Relaxed point defects in AgAlSi3O8 (P-1)

Each is one defect in a periodic cell, named by the atoms that it adds and removes. Nearby atoms may have rearranged, and its site needn't be the most stable one. Unless it was free, the lattice is the bulk crystal's, which may come from another functional.

O in place of one Si atom (Ag8Al8O65Si23, charge -1, atomic moments summing to 0.9 μB), loosely relaxed in r2SCAN:
104
Lattice="8.495 -7.3299 -0.1816 9.5263 3.8124 -6.4604 1.1736 -0.0702 12.7608" pbc="T T T"
O 9.087 2.416 -5.363
Si 14.478 -1.245 -5.31
Al 10.795 2.053 -5.272
O 15.173 -4.638 -4.451
O 11.21 0.549 -4.508
O 14.376 -2.168 -3.981
Si 14.027 -3.74 -3.708
Si 11.129 0.201 -2.945
O 10.769 -1.411 -2.804
O 9.82 0.968 -2.351
O 14.068 -4.068 -2.148
O 12.453 0.549 -2.121
O 10.264 -3.805 -1.879
O 5.111 0.473 -1.912
Ag 6.993 -1.079 -1.803
O 9.092 3.394 -1.744
Si 10.45 -2.254 -1.439
Si 10.333 -5.275 -1.195
Si 9.113 1.874 -1.235
Al 5.93 1.808 -1.105
O 7.616 1.346 -0.954
O 8.857 -5.777 -0.742
O 9.112 -1.694 -0.727
O 16.31 -1.953 -0.608
O 11.726 -2.095 -0.473
O 4.477 -2.195 -0.366
O 11.278 -5.214 0.114
O 10.012 1.843 0.107
O 6.27 -5.354 0.301
O 5.402 1.903 0.567
O 6.81 -1.761 0.835
O 13.927 -1.278 0.762
Si 12.483 -1.93 0.945
Al 8.544 -1.72 0.927
Al 15.596 -1.691 0.942
Si 11.248 2.333 1.025
Si 12.532 -4.955 1.097
Si 5.256 -2.088 1.053
O 9.471 -3.166 1.451
Ag 8.686 -6.019 1.622
O 12.617 -3.425 1.592
O 5.064 -3.542 1.776
O 9.064 -0.327 1.848
Ag 7.279 1.14 1.772
O 11.617 -0.981 1.915
O 15.885 -3.074 1.951
O 4.605 -0.949 1.983
O 2.009 -0.411 2.034
O 12.275 -5.858 2.443
O 10.998 1.507 2.418
Si 10.49 -0.055 2.601
O 9.359 -3.627 2.81
Si 3.421 -0.139 2.769
O 7.747 -5.478 3.453
Si 15.797 -3.366 3.512
O 10.46 -3.153 3.584
O 6.941 2.365 3.857
Ag 6.183 -4.094 3.974
O 14.575 -2.54 4.209
O 10.327 -0.277 4.175
O 17.212 -3.171 4.284
O 3.444 -0.488 4.323
Ag 12.096 -4.539 4.478
O 13.653 -0.096 4.482
O 6.667 -0.045 4.608
O 8.265 -2.152 4.658
Ag 10.34 2.354 4.689
Si 7.996 -6.175 4.882
Al 10.112 -1.874 4.918
Si 13.588 -1.606 5.103
O 5.524 -2.312 5.157
O 12.085 -2.186 5.205
Al 3.763 -1.985 5.154
Si 6.786 1.446 5.196
Si 6.953 -1.506 5.28
O 9.392 -5.715 5.618
O 13.985 -5.426 5.828
O 12.524 1.928 5.827
O 8.141 1.574 6.089
O 14.279 -1.509 6.593
O 9.915 -1.722 6.688
O 3.143 -1.834 6.805
O 7.233 -1.298 6.89
O 11.553 -5.122 6.96
Si 10.071 -5.717 7.097
Al 13.209 -5.444 7.394
Si 8.695 -1.276 7.626
Si 8.801 1.709 7.583
Ag 11.974 -2.488 7.74
O 1.599 0.09 7.852
Ag 5.019 -2.563 8.06
O 9.262 -4.803 8.155
O 6.758 -4.096 8.224
O 8.892 0.216 8.237
O 13.771 -4.101 8.354
O 4.995 0.428 8.47
O 8.604 -2.308 8.892
Si 8.18 -3.907 8.968
Si 4.907 0.134 10.038
O 4.548 -1.467 10.18
O 12.154 -6.372 10.505
O 8.164 -4.231 10.529
Si 4.295 -2.398 11.497
Al 8.334 -5.588 11.584

Ag in place of one O atom (Ag9Al8O63Si24, charge +1), loosely relaxed in r2SCAN:
104
Lattice="8.495 -7.3299 -0.1816 9.5263 3.8124 -6.4604 1.1736 -0.0702 12.7608" pbc="T T T"
Al 10.785 1.997 -5.379
Si 14.778 -1.226 -5.319
O 11.189 0.564 -4.489
O 6.815 2.667 -4.26
O 14.559 -2.169 -4.002
Si 14.127 -3.748 -3.805
Si 11.066 0.315 -2.914
O 10.63 -1.26 -2.709
O 9.871 1.227 -2.298
O 14.029 -4.024 -2.232
O 5.312 0.458 -2.067
O 12.434 0.566 -2.095
O 10.357 -3.717 -1.995
O 17.497 -3.679 -2.034
Ag 14.238 -0.961 -1.883
Ag 7.022 -1.112 -1.813
Si 10.409 -5.22 -1.377
Si 10.416 -2.205 -1.409
Al 5.931 1.849 -1.193
Si 9.091 2.144 -1.234
O 8.941 -5.769 -1.064
O 7.629 1.55 -0.935
O 16.181 -1.772 -0.691
O 9.054 -1.816 -0.62
O 11.676 -2.048 -0.411
O 4.489 -2.101 -0.344
O 11.109 -5.054 0.118
O 9.892 2.211 0.174
O 6.628 -5.442 0.398
O 5.254 1.875 0.422
O 13.913 -1.34 0.76
O 6.712 -1.441 0.852
Si 12.464 -1.953 1.007
Al 8.405 -1.655 1.005
Al 15.603 -1.7 0.951
Si 12.471 -4.977 1.055
Si 5.235 -2.027 1.091
Si 11.169 2.407 1.149
Ag 9.463 -3.95 1.264
O 12.559 -3.465 1.62
Ag 7.365 1.287 1.615
Ag 8.311 -6.532 1.733
O 5.308 -3.527 1.715
O 16.017 -3.159 1.8
O 9.093 -0.371 1.931
O 11.63 -1.059 2.047
O 1.873 -0.407 1.95
O 4.428 -1.078 2.103
O 12.179 -5.906 2.359
O 10.922 1.464 2.463
Si 3.259 -0.158 2.75
Si 10.498 -0.102 2.7
Si 15.913 -3.401 3.381
Si 8.696 -3.471 3.465
O 8.204 -5.025 3.722
O 6.977 2.356 3.753
O 7.503 -2.473 3.912
O 14.746 -2.463 3.996
O 17.293 -3.139 4.185
O 10.038 -3.179 4.314
O 3.17 -0.415 4.326
O 10.403 -0.349 4.275
O 13.825 -0.055 4.427
Ag 11.853 -4.744 4.519
O 6.667 -0.082 4.49
Ag 10.556 2.636 4.592
Si 8.014 -5.989 5.034
Si 13.916 -1.561 5.034
Al 10.771 -1.807 5.148
Si 6.747 -1.599 5.057
Si 6.73 1.422 5.072
Al 3.586 -1.86 5.205
O 5.292 -2.201 5.342
O 12.462 -2.191 5.269
O 13.875 -5.496 5.65
O 12.556 1.897 5.74
O 9.303 -5.796 5.982
O 8.017 1.615 6.031
O 7.596 -1.609 6.439
O 14.689 -1.495 6.46
O 10.203 -1.757 6.799
O 3 -1.809 6.855
O 11.561 -5.129 7.109
O 10.247 2.243 7.233
Al 13.263 -5.453 7.289
Si 10.102 -5.724 7.392
Si 8.806 -1.371 7.489
Si 8.771 1.65 7.461
Ag 12.166 -2.53 7.929
Ag 4.985 -2.583 7.992
O 8.812 0.142 8.057
O 13.922 -4.073 8.154
O 1.688 0.102 8.194
O 6.745 -4.135 8.263
O 9.308 -4.799 8.441
O 5.143 0.429 8.357
O 8.539 -2.292 8.812
Si 8.128 -3.866 9.049
Si 5.084 0.144 9.927
O 4.631 -1.422 10.126
O 12.444 -6.254 10.458
O 8.03 -4.098 10.634
Si 4.38 -2.354 11.446
Al 8.401 -5.559 11.505

Ag in place of one O atom (Ag9Al8O63Si24, charge -1), loosely relaxed in r2SCAN:
104
Lattice="8.495 -7.3299 -0.1816 9.5263 3.8124 -6.4604 1.1736 -0.0702 12.7608" pbc="T T T"
O 15.956 -1.717 -6.158
Al 10.802 2.022 -5.403
O 9.085 2.263 -5.44
Si 14.692 -1.214 -5.346
O 11.285 0.565 -4.586
O 6.76 2.671 -4.233
O 14.441 -2.145 -4.025
Si 14.048 -3.731 -3.845
Si 11.207 0.345 -3.008
O 10.851 -1.24 -2.797
O 10.03 1.304 -2.408
O 13.907 -4.005 -2.279
O 12.576 0.611 -2.199
O 17.535 -3.629 -2.062
Ag 7.061 -0.952 -1.964
O 5.135 0.546 -2.01
O 10.418 -3.618 -1.933
Ag 14.355 -0.955 -1.86
Si 10.516 -2.077 -1.436
Si 9.132 2.142 -1.365
Si 10.438 -5.129 -1.331
Al 5.954 1.908 -1.253
O 7.658 1.537 -1.248
O 8.956 -5.535 -0.867
O 9.186 -1.412 -0.827
O 15.823 -2.349 -0.518
O 11.789 -1.937 -0.43
O 4.355 -2.056 -0.312
O 11.388 -5.166 -0.02
O 9.869 2.159 0.086
O 5.513 2.012 0.437
O 6.735 -1.404 0.498
Al 8.446 -1.706 0.77
Si 12.625 -4.974 0.997
Si 5.337 -2.023 0.975
Si 12.422 -1.946 1.064
Al 15.499 -1.782 1.088
O 13.851 -1.221 1.062
Si 11.142 2.329 1.079
Ag 8.9 -4.08 1.242
O 5.392 -3.51 1.624
O 12.606 -3.473 1.582
Ag 7.314 1.212 1.659
O 8.967 -0.353 1.813
O 2.157 -0.512 1.879
O 16.024 -3.153 1.979
O 11.438 -1.207 2.084
O 4.73 -1.098 2.139
O 10.902 1.361 2.37
O 3.969 1.366 2.454
Si 10.339 -0.162 2.643
Ag 9.456 -6.123 2.726
Si 3.521 -0.195 2.692
Si 15.987 -3.42 3.539
Si 8.616 -3.706 3.572
O 7.624 -2.352 3.766
O 7.029 2.353 3.855
O 17.431 -3.185 4.235
O 14.876 -2.464 4.226
O 10.238 -0.372 4.228
O 7.534 -4.722 4.346
O 3.363 -0.403 4.28
O 13.847 -0.041 4.375
Ag 11.467 -5.041 4.452
O 9.92 -3.25 4.46
O 6.666 -0.084 4.516
Ag 10.518 2.532 4.57
Si 6.846 -1.629 4.977
O 12.409 -2.138 5.138
Al 10.694 -1.824 5.102
Si 13.877 -1.525 5.059
Si 6.718 1.398 5.132
Si 7.721 -6.058 5.223
Al 3.703 -1.861 5.174
O 5.397 -2.251 5.341
O 13.832 -5.526 5.641
O 12.454 1.867 5.664
O 7.993 1.585 6.11
O 8.979 -5.823 6.21
O 7.686 -1.629 6.379
O 14.481 -1.366 6.56
O 2.992 -1.829 6.778
O 10.267 -1.653 6.806
O 11.456 -5.244 6.987
Al 13.171 -5.463 7.241
Si 10.021 -5.8 7.443
Si 8.838 -1.367 7.48
Si 8.771 1.654 7.529
Ag 12.232 -2.429 7.835
Ag 5.018 -2.593 8.005
O 6.854 -4.188 8.121
O 13.858 -4.079 8.083
O 8.759 0.125 8.119
O 1.652 0.005 8.178
O 5.067 0.447 8.351
O 9.414 -4.851 8.594
O 8.578 -2.339 8.773
Si 8.16 -3.911 9.034
Si 4.948 0.206 9.928
O 4.561 -1.389 10.108
O 12.209 -6.228 10.337
O 7.943 -4.141 10.603
Si 4.318 -2.341 11.415
Al 8.418 -5.537 11.551

Ag in place of one O atom (Ag9Al8O63Si24, charge -3), loosely relaxed in r2SCAN:
104
Lattice="8.495 -7.3299 -0.1816 9.5263 3.8124 -6.4604 1.1736 -0.0702 12.7608" pbc="T T T"
O 16.062 -1.852 -6.169
Si 14.788 -1.294 -5.392
Al 10.856 1.844 -5.347
O 9.163 2.308 -5.323
O 11.156 0.381 -4.473
O 6.728 2.66 -4.304
O 14.49 -2.175 -4.057
Si 14.062 -3.735 -3.834
Si 11.138 0.217 -2.873
O 10.719 -1.306 -2.546
O 10.112 1.362 -2.295
O 14.029 -3.944 -2.25
O 12.58 0.543 -2.19
O 10.401 -3.647 -2.041
O 17.495 -3.607 -2.03
O 5.145 0.578 -2.033
Ag 7.145 -0.889 -1.912
Ag 13.989 -1.267 -1.748
Si 10.465 -5.143 -1.367
O 7.648 1.53 -1.346
Al 5.96 1.92 -1.252
Si 9.107 2.177 -1.344
O 9.029 -5.837 -1.079
Si 10.337 -2.237 -1.095
O 9.132 -1.145 -0.725
O 15.929 -2.017 -0.578
O 11.854 -1.904 -0.409
O 11.657 -5.363 -0.262
O 4.378 -2.027 -0.236
O 9.688 2.183 0.187
O 14.144 -5.211 0.274
O 6.77 -1.42 0.588
Si 12.679 -5.037 0.943
Al 8.49 -1.585 0.87
Si 5.384 -2.067 1.045
Si 12.408 -1.985 1.111
Al 15.539 -1.729 1.08
Si 11.017 2.371 1.101
Ag 9.458 -3.729 1.228
O 13.861 -1.298 1.154
O 5.512 -3.595 1.547
Ag 8.927 -6.35 1.627
O 12.536 -3.547 1.576
Ag 7.385 1.279 1.633
O 2.326 -0.725 1.771
O 16.036 -3.175 1.881
O 8.968 -0.285 1.989
O 11.459 -1.166 2.127
O 4.807 -1.254 2.301
O 4.105 1.226 2.34
O 10.89 1.426 2.43
Si 3.56 -0.285 2.687
Si 10.385 -0.115 2.744
Ag 10.545 -5.186 3.406
Si 8.498 -3.392 3.457
Si 15.99 -3.414 3.453
O 7.081 2.353 3.837
O 7.322 -2.309 3.925
O 7.704 -4.782 3.979
O 17.421 -3.15 4.142
O 14.843 -2.481 4.104
O 3.317 -0.428 4.268
O 10.339 -0.319 4.326
O 13.971 -0.044 4.379
O 9.748 -3.09 4.508
Ag 10.697 2.714 4.597
O 6.575 -0.009 4.686
Si 13.913 -1.55 5.031
Si 7.795 -5.933 5.076
O 12.43 -2.097 5.148
Al 3.591 -1.877 5.186
Al 10.718 -1.82 5.169
Si 6.694 -1.545 5.168
Si 6.814 1.489 5.19
O 5.263 -2.132 5.617
O 12.464 1.681 5.705
O 14.058 -5.297 5.801
O 8.202 1.599 6.038
O 9.067 -5.708 6.064
O 7.638 -1.583 6.495
O 14.601 -1.444 6.493
O 2.809 -1.834 6.749
O 10.255 -1.694 6.871
O 11.505 -5.245 7.021
Al 13.205 -5.453 7.283
Si 10.031 -5.736 7.361
Si 8.841 -1.348 7.538
Si 8.84 1.675 7.526
Ag 4.9 -2.588 8.04
O 1.547 0.07 8.13
O 8.815 0.16 8.136
O 13.812 -4.109 8.245
O 6.814 -4.158 8.26
Ag 11.897 -2.713 8.274
O 5.118 0.383 8.307
O 9.391 -4.771 8.487
O 8.56 -2.293 8.845
Si 8.174 -3.877 9.08
Si 4.959 0.217 9.9
O 12.228 -6.174 10.182
O 4.569 -1.374 10.175
O 8.067 -4.135 10.656
Al 8.504 -5.587 11.524
Si 4.368 -2.364 11.463

Ag in place of one O atom (Ag9Al8O63Si24, charge -2, atomic moments summing to 0.5 μB), loosely relaxed in r2SCAN:
104
Lattice="8.495 -7.3299 -0.1816 9.5263 3.8124 -6.4604 1.1736 -0.0702 12.7608" pbc="T T T"
O 16.045 -1.781 -6.129
Si 14.755 -1.253 -5.363
Al 10.869 1.928 -5.425
O 9.155 2.305 -5.308
O 11.243 0.468 -4.564
O 15.217 -4.613 -4.5
O 14.456 -2.138 -4.025
Si 14.05 -3.711 -3.809
Si 11.212 0.309 -2.975
O 10.829 -1.262 -2.745
O 10.111 1.335 -2.341
O 14.029 -3.974 -2.238
O 12.618 0.571 -2.219
O 17.473 -3.629 -2.065
O 5.171 0.553 -2.031
O 10.383 -3.646 -1.903
Ag 7.094 -0.968 -1.899
Ag 14.318 -0.994 -1.822
Si 10.459 -5.189 -1.38
Si 10.513 -2.115 -1.385
Si 9.121 2.155 -1.364
O 7.674 1.48 -1.322
Al 5.988 1.894 -1.25
O 9.012 -5.806 -1.095
O 9.22 -1.395 -0.766
O 15.882 -2.205 -0.529
O 11.837 -1.949 -0.444
O 4.348 -2.009 -0.257
O 11.497 -5.285 -0.136
O 9.744 2.194 0.138
O 5.582 2.034 0.444
O 6.798 -1.504 0.482
Al 8.508 -1.753 0.825
Si 12.648 -5.019 0.961
Si 5.382 -2.041 1
Si 12.423 -1.972 1.07
Al 15.532 -1.758 1.102
O 13.862 -1.266 1.102
Si 11.047 2.358 1.09
Ag 9.229 -3.983 1.494
O 5.424 -3.547 1.593
O 12.551 -3.516 1.553
O 2.372 -0.678 1.711
Ag 7.308 1.17 1.68
Ag 8.681 -6.556 1.87
O 16.038 -3.178 1.931
O 8.957 -0.361 1.859
O 11.447 -1.179 2.065
O 4.893 -1.115 2.219
O 4.028 1.312 2.407
O 10.856 1.387 2.388
Si 3.587 -0.248 2.656
Si 10.342 -0.155 2.665
Si 15.976 -3.422 3.495
Ag 10.434 -5.387 3.555
Si 8.52 -3.442 3.68
O 7.431 -2.219 3.938
O 7.087 2.336 3.852
O 14.804 -2.496 4.121
O 7.562 -4.706 4.218
O 17.388 -3.151 4.22
O 3.336 -0.442 4.234
O 10.262 -0.363 4.244
O 13.97 -0.035 4.364
Ag 10.613 2.674 4.534
O 9.759 -3.15 4.707
O 6.501 0.009 4.74
Si 13.904 -1.53 5.031
Si 7.76 -6.003 5.15
O 12.407 -2.039 5.184
Al 3.627 -1.861 5.186
Al 10.69 -1.776 5.187
Si 6.718 -1.522 5.186
Si 6.801 1.505 5.221
O 5.3 -2.192 5.568
O 12.44 1.737 5.626
O 14.073 -5.216 5.826
O 9.04 -5.8 6.12
O 8.201 1.565 6.058
O 7.633 -1.556 6.531
O 14.575 -1.431 6.507
O 2.854 -1.835 6.75
O 10.265 -1.543 6.885
O 11.5 -5.267 7.004
Al 13.199 -5.414 7.291
Si 10.042 -5.769 7.393
Si 8.821 1.682 7.549
Si 8.837 -1.307 7.572
Ag 12.223 -2.424 7.854
Ag 4.943 -2.6 8.027
O 6.845 -4.169 8.207
O 1.588 0.038 8.169
O 8.77 0.188 8.209
O 13.785 -4.065 8.275
O 5.15 0.425 8.296
O 9.412 -4.799 8.518
O 8.596 -2.308 8.844
Si 8.185 -3.891 9.066
Si 5.002 0.213 9.879
O 4.588 -1.373 10.123
O 12.285 -6.169 10.203
O 8.032 -4.138 10.641
Si 4.359 -2.345 11.42
Al 8.485 -5.561 11.554

Ag in place of one Al atom (Ag9Al7O64Si24, charge -2), loosely relaxed in r2SCAN:
104
Lattice="8.495 -7.3299 -0.1816 9.5263 3.8124 -6.4604 1.1736 -0.0702 12.7608" pbc="T T T"
Al 10.748 2.066 -5.415
Si 14.83 -1.175 -5.326
O 11.262 0.65 -4.559
O 6.873 2.716 -4.211
O 14.519 -2.129 -4.026
Si 14.145 -3.72 -3.818
Si 11.185 0.323 -2.995
O 10.977 -1.297 -2.88
O 9.952 1.15 -2.328
O 14.016 -3.981 -2.245
O 12.532 0.642 -2.158
O 10.495 -3.711 -2.08
O 17.639 -3.737 -2.002
O 5.202 0.549 -2.024
Ag 14.22 -0.984 -1.854
Ag 6.964 -1.029 -1.716
Si 10.44 -2.154 -1.567
Si 10.43 -5.199 -1.448
Si 9.163 2.064 -1.258
O 8.938 -5.702 -1.159
O 9.025 -1.633 -1.176
Al 5.96 1.9 -1.185
O 7.657 1.578 -1.068
O 16.093 -1.977 -0.682
O 11.617 -1.985 -0.444
O 4.296 -2.185 -0.283
O 11.261 -5.231 -0.053
O 9.966 2.091 0.157
O 6.639 -5.465 0.388
O 5.378 1.987 0.462
O 6.47 -1.144 0.644
O 13.84 -1.361 0.787
Ag 8.399 -2.248 0.916
Al 15.526 -1.761 0.949
Si 12.478 -4.984 0.985
Si 12.353 -1.962 0.995
Si 5.196 -1.967 1.052
Si 11.214 2.345 1.154
Ag 8.912 -5.878 1.485
O 12.486 -3.482 1.562
Ag 7.245 0.935 1.591
O 5.41 -3.474 1.681
O 15.994 -3.155 1.855
O 1.85 -0.368 1.937
O 9.394 -3.723 2.117
O 11.563 -1.103 2.081
O 9.028 -0.194 2.105
O 4.334 -1.176 2.174
O 12.224 -5.926 2.3
O 11.103 1.423 2.489
Si 3.238 -0.145 2.739
Si 10.448 -0.101 2.745
Si 15.878 -3.409 3.423
Si 8.844 -3.57 3.594
O 6.903 2.377 3.813
O 8.172 -5.04 3.88
O 7.652 -2.501 3.958
O 14.723 -2.435 4.021
O 17.261 -3.162 4.23
O 10.502 -0.35 4.348
O 3.161 -0.346 4.333
O 13.715 -0.054 4.409
Ag 11.837 -4.766 4.456
O 6.695 -0.096 4.485
Ag 10.471 2.606 4.522
O 10.081 -3.259 4.602
Si 6.83 -1.622 5.022
Si 7.993 -6.071 5.091
Si 13.907 -1.53 5.067
Si 6.676 1.398 5.083
Al 3.653 -1.8 5.172
Al 10.793 -1.795 5.246
O 5.352 -2.195 5.294
O 12.487 -2.196 5.391
O 13.774 -5.586 5.622
O 12.458 1.982 5.672
O 9.22 -5.816 6.109
O 7.897 1.622 6.113
O 7.612 -1.583 6.445
O 14.727 -1.408 6.452
O 3.069 -1.758 6.828
O 10.218 -1.663 6.895
O 11.539 -5.178 7.194
O 10.213 2.18 7.166
Al 13.248 -5.504 7.286
Si 10.073 -5.767 7.473
Si 8.783 -1.351 7.537
Si 8.746 1.66 7.492
Ag 12.151 -2.636 7.924
Ag 4.958 -2.63 7.983
O 13.983 -4.13 8.096
O 8.733 0.159 8.118
O 6.736 -4.164 8.161
O 1.662 0.042 8.217
O 5.182 0.373 8.324
O 9.298 -4.833 8.531
O 8.484 -2.325 8.802
Si 8.07 -3.89 9.04
Si 5.04 0.15 9.905
O 4.639 -1.432 10.118
O 12.299 -6.277 10.263
O 7.868 -4.157 10.602
Si 4.278 -2.348 11.426
Al 8.392 -5.55 11.505

Ag in place of one Al atom (Ag9Al7O64Si24, charge -1, atomic moments summing to 0.9 μB), loosely relaxed in r2SCAN:
104
Lattice="8.495 -7.3299 -0.1816 9.5263 3.8124 -6.4604 1.1736 -0.0702 12.7608" pbc="T T T"
Al 10.763 2.05 -5.407
Si 14.866 -1.162 -5.343
O 11.24 0.637 -4.522
O 6.888 2.728 -4.239
O 14.556 -2.106 -4.034
Si 14.167 -3.703 -3.839
Si 11.135 0.306 -2.961
O 10.828 -1.298 -2.83
O 14.029 -3.979 -2.267
O 9.916 1.151 -2.296
O 10.528 -3.755 -2.102
O 12.494 0.599 -2.131
O 17.595 -3.732 -1.994
O 5.229 0.523 -2.023
Ag 14.203 -0.996 -1.858
Ag 7.02 -1.014 -1.733
Si 10.442 -5.235 -1.452
Si 10.414 -2.228 -1.533
O 8.946 -5.727 -1.169
Al 5.942 1.904 -1.194
Si 9.13 2.078 -1.239
O 8.97 -1.876 -1.023
O 7.635 1.563 -1.027
O 16.112 -1.906 -0.698
O 11.609 -2.009 -0.446
O 4.39 -2.139 -0.344
O 11.234 -5.236 -0.032
O 9.922 2.109 0.18
O 13.849 -5.33 0.273
O 6.672 -5.462 0.372
O 6.503 -1.052 0.703
O 13.831 -1.364 0.795
Al 15.526 -1.748 0.939
Si 12.458 -4.985 0.995
Si 12.348 -1.968 0.99
Si 5.21 -1.933 1.032
Ag 8.279 -2.087 1.088
Si 11.183 2.354 1.162
Ag 8.899 -5.877 1.47
O 12.455 -3.483 1.578
O 5.504 -3.44 1.623
Ag 7.256 1.105 1.623
O 15.961 -3.165 1.831
O 1.839 -0.364 1.941
O 11.513 -1.098 2.04
O 9.287 -3.625 2.051
O 4.322 -1.176 2.143
O 8.967 -0.235 2.116
O 12.219 -5.931 2.311
O 11.006 1.426 2.491
Si 3.229 -0.151 2.741
Si 10.425 -0.111 2.746
Si 15.879 -3.416 3.405
Si 8.843 -3.566 3.597
O 8.244 -5.067 3.838
O 6.927 2.355 3.786
O 7.633 -2.526 3.963
O 14.727 -2.468 4.042
O 17.272 -3.164 4.19
O 3.156 -0.38 4.329
O 10.464 -0.373 4.336
O 13.762 -0.055 4.397
Ag 11.872 -4.768 4.477
O 10.113 -3.252 4.544
O 6.705 -0.11 4.474
Ag 10.522 2.629 4.556
Si 6.812 -1.63 5.034
Si 8.004 -6.059 5.086
Si 13.929 -1.527 5.071
Si 6.694 1.388 5.072
Al 3.625 -1.831 5.185
Al 10.805 -1.801 5.247
O 5.332 -2.201 5.297
O 12.5 -2.173 5.396
O 12.518 1.954 5.693
O 5.302 1.746 5.795
O 9.235 -5.816 6.101
O 7.923 1.621 6.087
O 7.607 -1.597 6.446
O 14.75 -1.378 6.455
O 3.03 -1.786 6.84
O 10.212 -1.694 6.886
O 10.233 2.183 7.145
O 11.556 -5.185 7.188
Al 13.27 -5.49 7.282
Si 10.086 -5.761 7.47
Si 8.784 -1.354 7.532
Si 8.763 1.663 7.472
Ag 12.158 -2.627 7.943
Ag 4.968 -2.631 7.97
O 14 -4.097 8.073
O 8.749 0.162 8.099
O 6.74 -4.169 8.175
O 1.661 0.048 8.225
O 5.218 0.391 8.318
O 9.311 -4.818 8.522
O 8.483 -2.315 8.809
Si 8.079 -3.885 9.041
Si 5.068 0.137 9.892
O 4.65 -1.444 10.085
O 12.327 -6.311 10.276
O 7.887 -4.149 10.607
Si 4.326 -2.348 11.409
Al 8.402 -5.564 11.476

Al in place of one O atom (Ag8Al9O63Si24, charge +1), loosely relaxed in r2SCAN:
104
Lattice="8.495 -7.3299 -0.1816 9.5263 3.8124 -6.4604 1.1736 -0.0702 12.7608" pbc="T T T"
Al 10.851 1.761 -5.524
Si 14.824 -1.121 -5.35
O 11.069 0.297 -4.597
O 6.857 2.707 -4.296
O 14.661 -2.109 -4.082
Si 14.176 -3.676 -3.874
Si 11.047 0.303 -2.986
O 10.609 -1.24 -2.642
O 9.925 1.361 -2.433
O 14.08 -3.93 -2.299
O 12.465 0.623 -2.287
O 5.19 0.564 -2.108
O 17.467 -3.611 -1.992
Ag 7.043 -1.022 -1.922
O 10.845 -3.729 -1.836
Ag 14.123 -1.063 -1.838
Si 10.697 -2.192 -1.339
Al 5.925 1.919 -1.275
Si 9.071 2.154 -1.304
Si 10.685 -5.16 -1.066
O 7.617 1.512 -1.109
O 9.047 -5.251 -0.67
O 15.908 -1.979 -0.607
O 12.047 -1.756 -0.526
O 9.403 -2.019 -0.435
O 4.375 -1.973 -0.343
O 9.856 2.165 0.102
O 13.738 -5.343 0.16
O 6.778 -5.156 0.4
O 6.84 -1.622 0.423
Si 12.274 -5.03 0.781
Si 5.356 -1.964 0.934
Al 8.473 -1.788 0.98
Si 12.435 -1.959 1.053
Al 15.608 -1.764 1.093
Si 11.14 2.381 1.061
Al 8.509 -5.095 1.155
O 13.919 -1.45 1.286
O 12.194 -3.527 1.398
O 5.281 -3.421 1.661
Ag 7.03 1.087 1.677
O 2.373 -0.955 1.781
O 8.597 -3.375 1.893
O 16.273 -3.152 1.895
O 8.92 -0.391 1.926
O 11.401 -1.135 1.953
O 4.971 -0.853 2.044
O 12.097 -5.974 2.112
Ag 9.075 -6.931 2.432
O 10.87 1.431 2.366
Si 3.554 -0.255 2.6
Si 10.357 -0.106 2.632
Si 16.098 -3.426 3.453
Si 8.594 -3.402 3.58
O 7.164 2.336 3.805
O 7.871 -4.775 4.014
O 14.87 -2.538 4.012
O 7.604 -2.202 3.972
O 10.064 -3.187 4.186
O 3.393 -0.41 4.193
O 10.345 -0.339 4.215
O 17.456 -3.103 4.319
O 14.061 -0.068 4.293
Ag 11.684 -5.007 4.378
O 6.496 -0.008 4.637
Ag 10.497 2.472 4.587
Si 14.017 -1.557 4.948
Al 10.794 -1.809 5.047
Si 7.807 -5.936 5.144
Al 3.625 -1.88 5.122
Si 6.718 -1.523 5.142
Si 6.744 1.494 5.147
O 12.518 -2.073 5.173
O 5.315 -2.273 5.365
O 12.484 1.647 5.554
O 13.914 -5.277 5.665
O 9.063 -5.698 6.123
O 8.061 1.584 6.077
O 14.809 -1.478 6.375
O 7.534 -1.526 6.542
O 2.957 -1.841 6.74
O 10.178 -1.739 6.685
O 11.481 -5.086 6.944
O 10.345 2.167 7.222
Al 13.193 -5.287 7.261
Si 10.07 -5.713 7.392
Si 8.843 -1.335 7.476
Si 8.849 1.656 7.488
Ag 12.314 -2.263 7.822
Ag 4.946 -2.665 7.954
O 6.878 -4.124 8.131
O 13.936 -3.937 8.118
O 1.7 0.08 8.093
O 8.874 0.154 8.116
O 4.919 0.622 8.408
O 9.425 -4.833 8.59
O 8.653 -2.284 8.797
Si 8.197 -3.845 9.004
Si 4.94 0.21 9.946
O 4.624 -1.409 10.035
O 7.989 -4.043 10.587
O 3.737 0.92 10.833
Si 4.397 -2.377 11.33
Al 8.519 -5.42 11.457
